Relaxed structures from a DFT study of interstitial Cu at the intrinsic stacking fault on (111) in AlP (F-43m)

They can include metastable forms, forms that only their symmetry keeps from distorting, and reference structures, such as a clean host or a free molecule. Many lattices were held, and may come from another functional. Learned potentials proposed many of the starting structures, and made any amorphous part.

A periodic cell with the fault and a point defect at one site (96 Al, 1 Cu and 96 P atoms, charge +1), relaxed in r2SCAN:
193
Lattice="11.6084 -6.7021 0 0 13.4042 0 0 0 25.2968" pbc="T T T"
Al 0.002 0.001 -0.001
Cu 3.775 2.175 0.811
P 3.874 0.023 2.342
P 1.956 3.343 2.343
P 9.68 -3.351 2.359
P 5.806 -3.345 2.359
P 7.75 0 2.359
P 5.793 3.344 2.355
P 9.674 3.352 2.359
P 0.007 6.701 2.359
P 3.875 6.711 2.359
P 7.74 6.702 2.359
P 11.605 6.7 2.36
P 1.938 10.058 2.359
Al 1.927 -1.111 3.149
Al 5.821 -1.111 3.149
Al 0.002 2.224 3.15
Al 1.949 5.596 3.149
Al 7.742 -4.466 3.157
Al 9.683 -1.119 3.157
Al 7.748 2.226 3.153
Al 5.802 5.596 3.153
Al 9.67 5.583 3.158
Al 0.003 8.938 3.157
Al 3.873 8.945 3.157
Al 3.882 2.242 3.294
P 7.741 -4.467 5.52
P 1.941 -1.116 5.515
P 5.804 -1.115 5.515
P 9.676 -1.116 5.52
P 0.004 2.238 5.515
P 7.741 2.237 5.518
P 1.937 5.584 5.515
P 5.808 5.585 5.518
P 9.677 5.587 5.521
P 0.003 8.937 5.52
P 3.872 8.937 5.52
P 3.871 2.234 5.607
Al 9.676 -5.583 6.311
Al 3.873 -2.235 6.314
Al 7.742 -2.233 6.311
Al 1.914 1.105 6.335
Al 5.83 1.105 6.335
Al 9.678 1.118 6.313
Al 0.001 4.47 6.314
Al 3.872 4.495 6.335
Al 7.744 4.47 6.315
Al 1.937 7.82 6.312
Al 5.807 7.821 6.313
Al 0.003 11.17 6.311
P 9.677 -5.584 8.677
P 3.872 -2.234 8.678
P 7.74 -2.232 8.677
P 1.933 1.116 8.693
P 5.811 1.116 8.693
P 9.676 1.118 8.678
P 0.002 4.47 8.678
P 3.872 4.474 8.693
P 7.742 4.47 8.679
P 1.937 7.819 8.677
P 5.806 7.82 8.678
P 0.003 11.172 8.676
Al 5.807 -3.35 9.475
Al 9.675 -3.35 9.474
Al 3.872 -0.003 9.48
Al 7.747 -0.002 9.482
Al 1.934 3.354 9.48
Al 5.81 3.354 9.48
Al 9.677 3.352 9.474
Al 0.002 6.704 9.475
Al 3.872 6.709 9.482
Al 7.741 6.705 9.474
Al 11.605 6.7 9.482
Al 1.936 10.053 9.474
P 9.675 -3.351 11.848
P 5.805 -3.35 11.849
P 9.675 3.352 11.848
P 0.001 6.703 11.849
P 7.74 6.703 11.848
P 1.935 10.054 11.848
P -0.001 0 11.854
P 3.87 0 11.852
P 7.742 0 11.854
P 1.935 3.352 11.852
P 5.806 3.352 11.852
P 3.87 6.705 11.854
Al 9.673 -5.584 12.643
Al 3.87 -2.235 12.642
Al 7.74 -2.235 12.643
Al 1.935 1.117 12.642
Al 5.805 1.117 12.642
Al 9.676 1.118 12.643
Al 0 4.469 12.642
Al 3.87 4.469 12.642
Al 7.741 4.47 12.642
Al 1.934 7.821 12.643
Al 5.806 7.821 12.643
Al 0.001 11.169 12.643
P 9.673 -5.585 15.019
P 3.869 -2.235 15.018
P 7.739 -2.235 15.019
P 11.607 -2.233 15.018
P 1.934 1.117 15.018
P 5.803 1.118 15.017
P 9.674 1.118 15.019
P 3.869 4.468 15.017
P 7.739 4.469 15.018
P 1.934 7.82 15.019
P 5.804 7.82 15.019
P -0.001 11.17 15.019
Al 5.804 -3.35 15.802
Al 9.674 -3.351 15.803
Al -0.001 0 15.8
Al 3.869 0 15.799
Al 7.738 0.001 15.798
Al 1.933 3.352 15.799
Al 5.805 3.352 15.799
Al 9.673 3.351 15.802
Al 0 6.703 15.802
Al 3.869 6.702 15.798
Al 7.738 6.703 15.802
Al 1.934 10.054 15.803
P 11.607 -6.702 18.172
P 5.803 -3.351 18.175
P 9.673 -3.352 18.176
P 3.868 -0.001 18.172
P 7.735 0.001 18.17
P 1.933 3.351 18.172
P 5.803 3.351 18.172
P 9.671 3.35 18.175
P -0.001 6.702 18.175
P 3.868 6.7 18.17
P 7.737 6.702 18.175
P 1.933 10.054 18.176
Al 3.868 2.234 18.947
Al 7.738 -4.468 18.957
Al 1.933 -1.115 18.957
Al 5.803 -1.116 18.955
Al 9.669 -1.116 18.95
Al 0 2.232 18.957
Al 7.736 2.233 18.956
Al 11.607 2.234 18.957
Al 1.935 5.584 18.955
Al 5.801 5.584 18.955
Al 9.673 5.585 18.954
Al 3.868 8.933 18.95
P 7.738 -4.469 21.332
P 1.933 -1.113 21.336
P 5.802 -1.115 21.333
P 9.663 -1.112 21.323
P 0.002 2.231 21.336
P 3.871 2.235 21.325
P 7.735 2.232 21.334
P 11.607 2.234 21.332
P 1.935 5.583 21.333
P 5.8 5.583 21.333
P 9.677 5.587 21.328
P 3.868 8.925 21.323
Al 9.672 -5.585 22.116
Al 7.736 -2.236 22.114
Al 11.597 -2.23 22.087
Al 1.945 1.123 22.112
Al 5.797 1.12 22.111
Al 9.672 1.119 22.114
Al 3.868 4.462 22.11
Al 7.742 4.47 22.097
Al 11.607 4.467 22.116
Al 1.931 7.818 22.114
Al 5.805 7.818 22.114
Al 3.867 11.158 22.087
P 9.683 -5.582 24.49
P 7.723 -2.229 24.489
P 11.534 -2.196 24.463
P 1.956 1.129 24.508
P 5.785 1.118 24.504
P 9.661 1.127 24.489
P 3.861 4.451 24.503
P 7.779 4.491 24.474
P 1.931 7.803 24.489
P 5.807 7.803 24.489
P 3.865 11.085 24.463
P 0.007 11.177 24.491
Al 3.879 -0.137 25.233
Al 1.821 3.426 25.233
Al 9.642 -3.356 25.29
Al 7.74 0 25.293
Al 11.593 0.024 25.29
Al 5.877 3.394 25.257
Al 9.69 3.352 25.289
Al 3.87 6.703 25.293
Al 7.748 6.715 25.289
Al 1.914 10.028 25.29
Al 5.818 10.028 25.29

A periodic cell with the fault and a point defect at one site (96 Al, 1 Cu and 96 P atoms, charge +1), relaxed in r2SCAN:
193
Lattice="11.6084 -6.7021 0 0 13.4042 0 0 0 25.2968" pbc="T T T"
P 7.741 0.002 2.35
P 5.812 3.355 2.348
P 3.872 6.703 2.35
P 5.809 -3.351 2.353
P 9.677 -3.348 2.353
P 0.002 0.001 2.353
P 3.873 0.001 2.353
P 1.938 3.353 2.353
P 9.678 3.353 2.351
P 0.002 6.706 2.353
P 7.743 6.705 2.351
P 1.939 10.054 2.353
Al 7.744 -4.467 3.137
Al 1.937 -1.116 3.131
Al 5.808 -1.117 3.132
Al 9.675 -1.113 3.132
Al 0.002 2.235 3.131
Al 3.878 2.239 3.122
Al 7.744 2.236 3.131
Al 1.937 5.588 3.132
Al 5.809 5.589 3.131
Al 9.675 5.586 3.135
Al 0.003 8.94 3.137
Al 3.874 8.935 3.132
P 7.748 -4.467 5.512
P 1.939 -1.116 5.51
P 5.808 -1.119 5.508
P 9.671 -1.11 5.505
P 0.003 2.236 5.51
P 7.75 2.239 5.504
P 3.9 2.251 5.498
P 1.935 5.589 5.508
P 5.814 5.592 5.504
P 9.675 5.586 5.511
P 0.006 8.943 5.512
P 3.875 8.929 5.505
Al 1.965 1.134 6.218
Al 7.743 -2.235 6.294
Al 11.604 -2.226 6.275
Al 5.825 1.115 6.28
Al 9.681 1.123 6.294
Al 3.878 4.486 6.28
Al 7.741 4.469 6.295
Al 11.607 4.473 6.297
Al 1.937 7.823 6.294
Al 5.813 7.822 6.294
Al 9.678 7.815 6.297
Al 3.874 11.161 6.276
P 1.923 1.11 8.606
P 7.732 -2.233 8.668
P 11.549 -2.207 8.653
P 5.83 1.115 8.655
P 9.673 1.127 8.668
P 3.881 4.491 8.655
P 7.73 4.463 8.67
P 11.601 4.47 8.674
P 1.932 7.812 8.668
P 5.812 7.813 8.668
P 9.672 7.811 8.674
P 3.863 11.105 8.653
Al 3.952 -0.094 9.378
Al 1.895 3.469 9.378
Al 9.646 -3.365 9.471
Al 7.756 -0.004 9.471
Al 11.599 0.02 9.471
Al 5.799 3.348 9.47
Al 9.663 3.354 9.471
Al 3.874 6.719 9.471
Al 7.736 6.692 9.471
Al 11.597 6.695 9.472
Al 1.909 10.036 9.471
Al 5.817 10.035 9.47
Cu 2.68 1.548 10.681
P 9.652 -3.367 11.844
P 7.74 -0.002 11.847
P 11.607 -0.008 11.845
P 5.8 3.349 11.848
P 9.664 3.345 11.847
P 3.868 6.704 11.847
P 7.729 6.697 11.847
P 1.911 10.042 11.844
P 5.796 10.056 11.845
P 3.887 0.001 11.872
P 1.944 3.366 11.873
P 11.598 6.696 11.869
Al 11.564 -2.238 12.637
Al 3.844 11.133 12.637
Al 7.728 -2.232 12.652
Al 5.831 1.129 12.67
Al 9.673 1.113 12.65
Al 3.894 4.485 12.67
Al 7.737 4.467 12.651
Al 11.59 4.454 12.658
Al 1.931 7.809 12.652
Al 5.8 7.821 12.65
Al 9.652 7.81 12.658
Al 1.853 1.07 12.86
P 3.869 -2.233 15.01
P 7.741 -2.233 15.022
P 5.812 1.12 15.036
P 9.675 1.117 15.022
P 0.001 4.467 15.01
P 3.876 4.474 15.036
P 7.738 4.468 15.023
P 11.606 4.467 15.029
P 1.936 7.821 15.022
P 5.804 7.821 15.022
P 9.671 7.818 15.028
P 1.936 1.118 15.158
Al 5.806 -3.35 15.811
Al 9.674 -3.351 15.816
Al 3.902 -0.018 15.844
Al 7.747 -0.002 15.822
Al 9.67 3.349 15.818
Al 1.935 3.388 15.844
Al 5.81 3.355 15.828
Al 0.001 6.704 15.811
Al 3.871 6.711 15.822
Al 7.734 6.701 15.818
Al 1.935 10.054 15.816
Al 11.578 6.685 15.854
P 5.805 -3.349 18.177
P 9.675 -3.349 18.179
P 3.877 -0.005 18.2
P 7.742 -0.001 18.185
P 1.934 3.361 18.2
P 5.806 3.352 18.188
P 9.672 3.351 18.182
P 0.001 6.702 18.176
P 3.87 6.706 18.185
P 7.738 6.702 18.182
P 11.601 6.698 18.207
P 1.937 10.054 18.179
Al 7.739 -4.467 18.968
Al 11.605 -4.465 18.979
Al 5.813 -1.121 18.982
Al 9.678 -1.116 18.972
Al 3.872 2.236 18.977
Al 7.74 2.233 18.975
Al 1.935 5.595 18.981
Al 5.804 5.588 18.975
Al 9.665 5.581 18.983
Al 0 8.937 18.968
Al 3.872 8.94 18.972
Al 1.936 12.283 18.979
P 7.74 -4.467 21.334
P 1.936 -1.117 21.342
P 5.809 -1.118 21.344
P 9.677 -1.116 21.338
P 0 2.236 21.342
P 3.87 2.235 21.34
P 7.74 2.234 21.34
P 1.936 5.591 21.344
P 5.804 5.587 21.34
P 9.671 5.584 21.345
P 0.001 8.938 21.334
P 3.871 8.939 21.338
Al 9.674 -5.584 22.125
Al 3.872 -2.233 22.128
Al 7.744 -2.235 22.126
Al 1.935 1.118 22.127
Al 5.805 1.117 22.126
Al 9.676 1.118 22.124
Al 0.002 4.471 22.128
Al 3.87 4.469 22.126
Al 7.737 4.468 22.127
Al 1.936 7.825 22.126
Al 5.806 7.821 22.124
Al 0 11.17 22.125
P 9.675 -5.584 24.493
P 3.873 -2.233 24.496
P 7.743 -2.234 24.494
P 1.936 1.118 24.495
P 5.806 1.118 24.493
P 9.676 1.119 24.493
P 0.002 4.471 24.496
P 3.871 4.469 24.493
P 7.74 4.469 24.494
P 1.936 7.823 24.494
P 5.806 7.821 24.493
P 0.002 11.171 24.493
Al 5.808 -3.35 25.278
Al 9.677 -3.35 25.278
Al 0.001 0.001 25.277
Al 3.871 0.001 25.277
Al 7.741 0.001 25.275
Al 1.936 3.352 25.277
Al 5.806 3.353 25.275
Al 9.676 3.353 25.277
Al 0.002 6.705 25.278
Al 3.871 6.704 25.275
Al 7.741 6.704 25.277
Al 1.937 10.056 25.278

A periodic cell with the fault and a point defect at one site (96 Al, 1 Cu and 96 P atoms, charge +1), relaxed in r2SCAN:
193
Lattice="11.6084 -6.7021 0 0 13.4042 0 0 0 25.2968" pbc="T T T"
P 9.667 -3.354 2.354
P 3.861 -0.004 2.357
P 7.732 -0.004 2.356
P 11.602 -0.003 2.355
P 1.926 3.347 2.357
P 5.797 3.348 2.357
P 9.667 3.347 2.358
P 3.862 6.699 2.357
P 7.732 6.699 2.358
P 11.598 6.697 2.36
P 1.929 10.05 2.354
P 5.798 10.051 2.355
Al 11.6 -4.472 3.141
Al 5.797 -1.121 3.138
Al 9.667 -1.12 3.139
Al 3.862 2.23 3.139
Al 7.731 2.23 3.141
Al 11.603 2.231 3.139
Al 1.927 5.582 3.138
Al 5.797 5.582 3.141
Al 9.664 5.58 3.144
Al 3.863 8.933 3.139
Al 7.733 8.933 3.139
Al 1.926 12.283 3.141
P 11.6 -4.472 5.513
P 5.798 -1.126 5.508
P 9.667 -1.118 5.51
P 3.863 2.231 5.512
P 7.733 2.23 5.513
P 11.603 2.233 5.51
P 1.923 5.585 5.509
P 5.797 5.583 5.513
P 9.665 5.581 5.517
P 3.865 8.932 5.51
P 7.735 8.933 5.51
P 1.927 12.282 5.513
Al 7.734 -2.239 6.291
Al 11.599 -2.237 6.292
Al 1.926 1.113 6.291
Al 5.797 1.107 6.283
Al 9.67 1.116 6.293
Al 3.857 4.468 6.283
Al 7.73 4.464 6.296
Al 11.6 4.465 6.298
Al 1.928 7.818 6.292
Al 5.801 7.818 6.293
Al 9.667 7.815 6.298
Al 3.862 11.164 6.292
P 7.735 -2.241 8.664
P 11.594 -2.235 8.665
P 1.926 1.113 8.665
P 5.797 1.094 8.659
P 9.675 1.12 8.667
P 3.845 4.475 8.659
P 7.727 4.462 8.676
P 11.599 4.467 8.672
P 1.926 7.82 8.665
P 5.807 7.821 8.667
P 9.667 7.812 8.672
P 3.861 11.159 8.665
Al 3.855 -0.015 9.444
Al 7.748 -0.008 9.44
Al 1.914 3.346 9.444
Al 5.773 3.334 9.38
Al 3.867 6.715 9.44
Al 9.666 -3.358 9.46
Al 11.606 -0.003 9.459
Al 9.667 3.349 9.464
Al 7.734 6.699 9.464
Al 11.603 6.699 9.462
Al 1.924 10.051 9.46
Al 5.8 10.054 9.458
P 9.676 -3.359 11.841
P 5.808 -3.341 11.84
P 0.011 0.007 11.843
P 3.86 -0.02 11.826
P 7.8 -0.026 11.824
P 1.912 3.354 11.826
P 5.825 3.363 11.772
P 9.68 3.36 11.848
P 0.01 6.701 11.84
P 7.749 6.704 11.848
P 3.877 6.769 11.824
P 1.928 10.06 11.841
Al 5.846 1.004 12.543
Al 3.793 4.561 12.542
Al 9.686 -5.585 12.643
Al 7.749 -2.252 12.641
Al 11.594 -2.229 12.641
Al 1.941 1.122 12.639
Al 9.703 1.131 12.64
Al 7.755 4.478 12.642
Al 1.924 7.838 12.641
Al 5.831 7.838 12.639
Al 0.005 11.181 12.643
Al 3.866 11.156 12.641
Cu 5.075 2.931 13.847
P 9.683 -5.578 15.019
P 3.872 -2.234 15.018
P 7.742 -2.224 15.016
P 1.937 1.118 15.015
P 5.797 1.107 15.04
P 9.698 1.131 15.012
P 0.001 4.47 15.018
P 3.857 4.468 15.04
P 7.749 4.474 15.041
P 1.945 7.817 15.016
P 5.828 7.834 15.012
P 0.011 11.175 15.019
Al 5.809 -3.338 15.816
Al 9.675 -3.346 15.815
Al 0.001 0.001 15.816
Al 3.845 -0.012 15.83
Al 7.785 0.007 15.801
Al 1.912 3.337 15.83
Al 9.696 3.357 15.822
Al 0.014 6.7 15.816
Al 3.898 6.739 15.801
Al 7.755 6.719 15.823
Al 1.939 10.053 15.815
Al 5.885 3.398 16.029
P 5.806 -3.35 18.179
P 9.673 -3.349 18.179
P 0.001 0.001 18.18
P 3.865 -0.005 18.19
P 7.738 0.005 18.168
P 1.928 3.35 18.19
P 9.679 3.354 18.185
P 0.002 6.704 18.179
P 3.873 6.699 18.168
P 7.744 6.706 18.186
P 1.936 10.053 18.179
P 5.803 3.351 18.321
Al 7.741 -4.463 18.977
Al 11.601 -4.47 18.981
Al 5.807 -1.118 18.973
Al 9.675 -1.116 18.969
Al 3.836 2.215 19.008
Al 7.772 2.219 19.009
Al 1.935 5.588 18.973
Al 5.807 5.622 19.009
Al 9.678 5.588 18.98
Al 0.005 8.936 18.977
Al 3.871 8.937 18.969
Al 1.929 12.283 18.98
P 7.737 -4.467 21.341
P 11.603 -4.471 21.344
P 5.803 -1.118 21.336
P 9.672 -1.116 21.335
P 1.934 5.585 21.336
P 9.672 5.584 21.343
P 0 8.934 21.341
P 3.869 8.934 21.335
P 1.929 12.284 21.343
P 3.859 2.228 21.363
P 7.744 2.228 21.363
P 5.802 5.593 21.363
Al 7.739 -2.233 22.128
Al 11.606 -2.235 22.126
Al 1.923 1.111 22.143
Al 5.802 1.112 22.137
Al 9.68 1.112 22.141
Al 3.863 4.469 22.137
Al 7.74 4.469 22.138
Al 11.605 4.465 22.134
Al 1.935 7.819 22.128
Al 5.803 7.828 22.141
Al 9.669 7.818 22.134
Al 3.867 11.169 22.126
P 7.734 -2.236 24.494
P 11.603 -2.237 24.493
P 1.924 1.112 24.505
P 5.798 1.113 24.501
P 9.671 1.112 24.504
P 3.862 4.465 24.501
P 7.734 4.465 24.502
P 11.602 4.464 24.499
P 1.93 7.816 24.494
P 5.798 7.82 24.503
P 9.667 7.816 24.499
P 3.864 11.168 24.493
Al 9.668 -3.353 25.282
Al 3.862 -0.004 25.285
Al 7.734 -0.004 25.285
Al 11.606 -0.004 25.284
Al 1.927 3.348 25.285
Al 5.798 3.348 25.285
Al 9.668 3.347 25.287
Al 3.864 6.7 25.285
Al 7.733 6.7 25.287
Al 11.599 6.697 25.289
Al 1.93 10.05 25.282
Al 5.799 10.054 25.284

A periodic cell with the fault and a point defect at one site (96 Al, 1 Cu and 96 P atoms, charge +1), relaxed in r2SCAN:
193
Lattice="11.6084 -6.7021 0 0 13.4042 0 0 0 25.2968" pbc="T T T"
P 5.804 -3.351 2.356
P 9.674 -3.351 2.356
P 0.001 0.001 2.355
P 3.87 0.001 2.357
P 7.738 0.001 2.355
P 1.935 3.351 2.357
P 5.804 3.351 2.357
P 9.674 3.352 2.356
P 0 6.702 2.356
P 3.87 6.702 2.355
P 7.739 6.702 2.356
P 1.935 10.054 2.356
Al 7.739 -4.468 3.137
Al 1.935 -1.117 3.139
Al 5.804 -1.117 3.138
Al 9.673 -1.117 3.138
Al 0 2.234 3.139
Al 3.87 2.234 3.139
Al 7.739 2.234 3.139
Al 1.935 5.586 3.139
Al 5.804 5.586 3.139
Al 9.675 5.586 3.138
Al 0 8.936 3.137
Al 3.869 8.936 3.138
P 7.739 -4.468 5.511
P 1.934 -1.118 5.513
P 5.804 -1.118 5.513
P 9.671 -1.116 5.511
P -0.001 2.234 5.513
P 3.87 2.234 5.515
P 7.74 2.234 5.513
P 1.934 5.586 5.513
P 5.805 5.586 5.513
P 9.676 5.586 5.512
P 0 8.936 5.511
P 3.869 8.934 5.511
Al 9.672 -5.584 6.293
Al 7.739 -2.236 6.293
Al 11.606 -2.232 6.288
Al 1.934 1.117 6.291
Al 5.805 1.116 6.291
Al 9.675 1.118 6.293
Al 3.869 4.47 6.291
Al 7.741 4.47 6.288
Al 1.933 7.82 6.293
Al 5.805 7.82 6.293
Al 0 11.168 6.294
Al 3.869 11.167 6.288
P 9.671 -5.583 8.669
P 7.738 -2.237 8.669
P 11.595 -2.227 8.664
P 1.933 1.116 8.671
P 5.806 1.116 8.671
P 9.676 1.119 8.669
P 3.869 4.47 8.671
P 7.751 4.475 8.665
P 1.931 7.82 8.669
P 5.806 7.82 8.669
P 0 11.167 8.669
P 3.869 11.155 8.664
Al 3.869 -0.019 9.428
Al 7.745 -0.004 9.448
Al 1.918 3.361 9.428
Al 5.82 3.36 9.429
Al 3.869 6.709 9.448
Al 11.602 6.699 9.448
Al 5.806 -3.353 9.462
Al 9.671 -3.352 9.462
Al 9.676 3.35 9.463
Al -0.001 6.705 9.462
Al 7.738 6.705 9.463
Al 1.932 10.052 9.462
P 9.677 -3.36 11.846
P 5.807 -3.343 11.846
P 3.868 -0.04 11.834
P 7.781 -0.025 11.829
Cu 3.863 2.23 11.799
P 9.666 3.342 11.846
P 1.899 3.37 11.834
P 5.832 3.368 11.834
P 0.008 6.701 11.846
P 7.727 6.7 11.846
P 11.563 6.676 11.829
P 3.868 6.751 11.829
P 1.928 10.061 11.846
Al 7.746 -2.248 12.656
Al 11.563 -2.21 12.687
Al 1.831 1.057 12.691
Al 5.902 1.057 12.69
Al 9.688 1.115 12.656
Al 7.778 4.491 12.686
Al 11.597 4.454 12.656
Al 3.866 4.583 12.69
Al 1.926 7.832 12.656
Al 5.81 7.833 12.656
Al 9.656 7.817 12.656
Al 3.867 11.119 12.687
P 7.739 -2.235 15.027
P 11.604 -2.233 15.041
P 1.924 1.111 15.041
P 5.812 1.111 15.04
P 9.674 1.116 15.027
P 3.868 4.478 15.04
P 7.74 4.469 15.041
P 11.606 4.467 15.027
P 1.934 7.82 15.027
P 5.803 7.821 15.027
P 9.671 7.818 15.027
P 3.868 11.166 15.041
Al 5.81 -3.354 15.827
Al 9.667 -3.356 15.827
Al 3.868 -0.004 15.824
Al 7.75 -0.007 15.834
Al 9.678 3.346 15.827
Al 1.93 3.353 15.824
Al 5.806 3.353 15.823
Al 0 6.709 15.827
Al 3.869 6.716 15.833
Al 7.736 6.709 15.827
Al 11.595 6.695 15.834
Al 1.927 10.05 15.827
P 5.804 -3.351 18.188
P 9.672 -3.352 18.188
P 3.869 0 18.184
P 7.74 -0.001 18.192
P 1.934 3.351 18.184
P 5.803 3.351 18.184
P 9.673 3.35 18.188
P 0 6.703 18.188
P 3.869 6.705 18.191
P 7.738 6.703 18.188
P 11.605 6.701 18.192
P 1.933 10.053 18.188
Al 7.738 -4.468 18.981
Al 11.607 -4.468 18.978
Al 5.804 -1.118 18.978
Al 9.675 -1.118 18.981
Al 3.869 2.234 18.976
Al 7.739 2.234 18.978
Al 1.934 5.586 18.978
Al 5.804 5.586 18.978
Al 9.671 5.584 18.981
Al -0.001 8.936 18.981
Al 3.869 8.939 18.981
Al 1.934 12.286 18.978
P 7.739 -4.468 21.344
P 1.935 -1.117 21.342
P 5.803 -1.117 21.341
P 9.674 -1.117 21.344
P 0 2.235 21.342
P 3.869 2.234 21.34
P 7.738 2.235 21.341
P 1.934 5.584 21.341
P 5.804 5.585 21.341
P 9.673 5.585 21.344
P 0 8.936 21.344
P 3.869 8.937 21.344
Al 9.674 -5.585 22.13
Al 3.869 -2.233 22.131
Al 7.738 -2.234 22.13
Al 1.935 1.117 22.129
Al 5.804 1.117 22.129
Al 9.673 1.117 22.13
Al 0 4.468 22.131
Al 3.869 4.468 22.129
Al 7.739 4.468 22.131
Al 1.935 7.819 22.13
Al 5.804 7.819 22.13
Al 0 11.17 22.13
P 9.674 -5.585 24.497
P 3.87 -2.233 24.497
P 7.739 -2.234 24.497
P 1.935 1.118 24.496
P 5.804 1.118 24.496
P 9.673 1.117 24.497
P 0 4.468 24.497
P 3.87 4.468 24.496
P 7.739 4.468 24.498
P 1.935 7.819 24.497
P 5.804 7.819 24.497
P 0.001 11.171 24.497
Al 5.804 -3.351 25.282
Al 9.674 -3.351 25.282
Al 0.001 0.001 25.282
Al 3.87 0.001 25.282
Al 7.738 0.001 25.282
Al 1.935 3.351 25.282
Al 5.804 3.351 25.282
Al 9.674 3.351 25.282
Al 0 6.702 25.282
Al 3.87 6.702 25.282
Al 7.739 6.702 25.282
Al 1.935 10.053 25.282

A periodic cell with the fault and a point defect at one site (96 Al, 1 Cu and 96 P atoms, charge +1), relaxed in r2SCAN:
193
Lattice="11.6084 -6.7021 0 0 13.4042 0 0 0 25.2968" pbc="T T T"
P 5.804 -3.35 2.362
P 9.674 -3.35 2.361
P 0.001 0.001 2.36
P 3.87 0.001 2.36
P 7.738 0.001 2.36
P 1.935 3.352 2.36
P 5.804 3.352 2.36
P 9.674 3.352 2.361
P 0 6.703 2.362
P 3.87 6.702 2.36
P 7.739 6.703 2.361
P 1.935 10.054 2.361
Al 7.739 -4.467 3.146
Al 1.935 -1.116 3.146
Al 5.804 -1.116 3.146
Al 9.673 -1.116 3.146
Al 0.001 2.235 3.146
Al 3.87 2.235 3.146
Al 7.738 2.235 3.146
Al 1.935 5.586 3.146
Al 5.804 5.586 3.146
Al 9.674 5.586 3.145
Al 0 8.937 3.146
Al 3.869 8.937 3.146
P 7.739 -4.467 5.516
P 1.935 -1.116 5.517
P 5.803 -1.116 5.517
P 9.673 -1.115 5.516
P 0 2.236 5.517
P 3.869 2.236 5.517
P 7.738 2.236 5.517
P 1.934 5.586 5.517
P 5.804 5.586 5.517
P 9.674 5.587 5.516
P 0 8.937 5.516
P 3.869 8.937 5.516
Al 9.673 -5.583 6.298
Al 3.869 -2.233 6.299
Al 7.738 -2.233 6.298
Al 1.934 1.118 6.299
Al 5.804 1.118 6.299
Al 9.673 1.119 6.298
Al -0.001 4.47 6.299
Al 3.869 4.47 6.299
Al 7.739 4.47 6.299
Al 1.934 7.821 6.298
Al 5.804 7.821 6.298
Al 0 11.171 6.297
P 9.672 -5.583 8.67
P 3.869 -2.235 8.674
P 7.738 -2.234 8.67
P 11.606 -2.232 8.674
P 1.933 1.118 8.674
P 5.804 1.118 8.674
P 9.674 1.119 8.67
P 3.869 4.47 8.674
P 7.74 4.47 8.674
P 1.933 7.821 8.671
P 5.805 7.821 8.67
P -0.001 11.17 8.67
Al 5.805 -3.351 9.459
Al 9.671 -3.35 9.459
Al 3.869 -0.001 9.456
Al 7.741 0 9.453
Al 1.932 3.353 9.456
Al 5.805 3.353 9.456
Al 9.674 3.352 9.459
Al -0.001 6.705 9.459
Al 3.869 6.707 9.454
Al 7.738 6.705 9.459
Al 11.605 6.702 9.453
Al 1.932 10.054 9.459
P 5.806 -3.351 11.841
P 9.67 -3.353 11.841
P 3.868 -0.001 11.843
P 7.751 -0.007 11.836
P 9.674 3.349 11.841
P 1.932 3.352 11.843
P 5.804 3.352 11.843
P 0 6.706 11.842
P 3.868 6.718 11.837
P 7.736 6.706 11.841
P 11.593 6.695 11.836
P 1.93 10.053 11.842
Al 9.669 -5.584 12.633
Al 7.738 -2.237 12.633
Al 11.601 -2.23 12.618
Al 1.916 1.107 12.597
Al 5.82 1.108 12.597
Al 9.675 1.118 12.633
Al 3.868 4.488 12.597
Al 7.744 4.472 12.617
Al 11.606 4.465 12.633
Al 1.931 7.822 12.633
Al 5.805 7.822 12.633
Al 3.868 11.163 12.617
Cu 3.868 2.233 14.923
P 9.677 -5.578 15.016
P 7.727 -2.235 15.016
P 11.565 -2.211 14.999
P 1.9 1.096 15.003
P 5.834 1.098 15.004
P 9.666 1.124 15.016
P 3.868 4.503 15.004
P 7.78 4.492 14.998
P 1.928 7.809 15.016
P 5.806 7.809 15.016
P 3.867 11.12 14.998
P 0.008 11.17 15.016
Al 9.657 -3.351 15.82
Al 11.598 0.011 15.82
Al 9.687 3.351 15.82
Al 7.745 6.714 15.82
Al 1.926 10.038 15.82
Al 5.809 10.038 15.82
Al 3.866 -0.114 15.852
Al 7.779 -0.026 15.851
Al 1.835 3.405 15.853
Al 5.902 3.407 15.852
Al 3.867 6.749 15.851
Al 11.563 6.676 15.852
P 9.668 -3.35 18.184
P 0.001 0 18.201
P 3.867 -0.012 18.197
P 7.734 0 18.201
P 11.602 0.001 18.184
P 1.924 3.354 18.197
P 5.812 3.355 18.197
P 9.676 3.352 18.184
P 3.868 6.696 18.201
P 7.741 6.703 18.184
P 1.933 10.047 18.184
P 5.802 10.047 18.184
Al 11.595 -4.466 18.991
Al 5.805 -1.131 18.99
Al 9.675 -1.12 18.987
Al 3.868 2.232 18.968
Al 7.749 2.236 18.991
Al 11.607 2.232 18.984
Al 1.924 5.592 18.991
Al 5.812 5.592 18.991
Al 9.669 5.582 18.987
Al 3.868 8.937 18.987
Al 7.737 8.935 18.984
Al 1.931 12.273 18.991
P 11.606 -4.468 21.35
P 5.803 -1.12 21.35
P 9.672 -1.117 21.348
P 3.869 2.233 21.332
P 7.74 2.234 21.35
P 1.932 5.585 21.35
P 5.805 5.585 21.35
P 9.674 5.584 21.348
P -0.001 8.935 21.346
P 3.869 8.934 21.348
P 7.738 8.935 21.346
P 1.934 12.284 21.35
Al 7.739 -2.236 22.14
Al 11.606 -2.234 22.141
Al 1.935 1.116 22.133
Al 5.803 1.117 22.133
Al 9.675 1.116 22.14
Al 3.869 4.466 22.134
Al 7.74 4.468 22.142
Al 11.607 4.466 22.14
Al 1.933 7.819 22.14
Al 5.804 7.819 22.14
Al 9.671 7.818 22.14
Al 3.869 11.167 22.141
P 9.674 -5.585 24.503
P 3.87 -2.235 24.504
P 7.739 -2.235 24.503
P 1.936 1.117 24.498
P 5.803 1.117 24.498
P 9.674 1.117 24.504
P 0 4.468 24.504
P 3.87 4.467 24.498
P 7.739 4.468 24.504
P 1.935 7.818 24.503
P 5.804 7.819 24.503
P 0 11.17 24.503
Al 5.804 -3.352 25.292
Al 9.673 -3.351 25.291
Al 0.001 0 25.289
Al 3.869 0 25.289
Al 7.738 0 25.289
Al 1.935 3.351 25.289
Al 5.804 3.351 25.289
Al 9.674 3.351 25.292
Al 0 6.702 25.292
Al 3.87 6.701 25.289
Al 7.739 6.702 25.292
Al 1.935 10.053 25.291
